Relaxed structures from a DFT study of a free-standing 0.65 nm diameter [2-1-10] nanowire of VSi2 (P6222); 12 atoms per repeat

They can include metastable forms, forms that only their symmetry keeps from distorting, and reference structures, such as a clean host or a free molecule. Many lattices were held, and may come from another functional.

A wire (8 Si and 4 V atoms), relaxed in PBEsol:
12
Lattice="4.5326 0 0 0 16.5 0 0 -8.25 14.2894" pbc="T F F"
Si 3.441 3.121 4.469
Si 2.66 5.536 4.874
V 1.217 3.514 5.213
Si 2.71 1.785 6.429
Si 1.052 5.442 6.657
V 3.505 4.149 6.844
Si 3.084 6.637 7.102
Si 1.048 3 7.557
V 4.368 5.275 8.75
V 3.294 2.85 8.789
Si 2.134 5.053 9.11
Si 0.96 3.139 9.942

A wire (8 Si and 4 V atoms), relaxed in PBEsol:
12
Lattice="4.5326 0 0 0 16.5 0 0 -8.25 14.2894" pbc="T F F"
Si 3.445 2.954 4.794
Si 3.354 5.296 4.794
V 1.133 4.125 5.081
Si 3.016 1.569 6.669
Si 3.784 6.681 6.668
Si 1.046 2.827 7.065
Si 1.221 5.423 7.065
V 3.399 4.125 7.175
V 2.668 2.611 8.852
V 4.13 5.639 8.852
Si 0.357 3.26 9.361
Si 1.909 4.991 9.361

A wire (8 Si and 4 V atoms), relaxed in r2SCAN:
12
Lattice="4.5326 0 0 0 16.5 0 0 -8.25 14.2894" pbc="T F F"
Si 3.433 3.119 4.468
Si 2.646 5.55 4.878
V 1.215 3.511 5.207
Si 2.685 1.782 6.42
Si 1.07 5.431 6.668
V 3.508 4.145 6.844
Si 3.079 6.645 7.075
Si 1.071 3.027 7.573
V 3.3 2.827 8.794
V 4.368 5.292 8.758
Si 2.134 5.039 9.1
Si 0.966 3.132 9.952

A wire (8 Si and 4 V atoms, net moment 0.8 μB), relaxed in r2SCAN:
12
Lattice="4.5326 0 0 0 16.5 0 0 -8.25 14.2894" pbc="T F F"
Si 3.372 3.121 4.483
Si 2.641 5.538 4.872
V 1.145 3.529 5.208
Si 2.68 1.785 6.415
Si 1.097 5.43 6.683
V 3.518 4.159 6.842
Si 3.097 6.66 7.022
Si 1.066 3.024 7.577
V 3.302 2.778 8.824
V 4.401 5.396 8.79
Si 2.162 4.996 9.08
Si 0.994 3.083 9.94
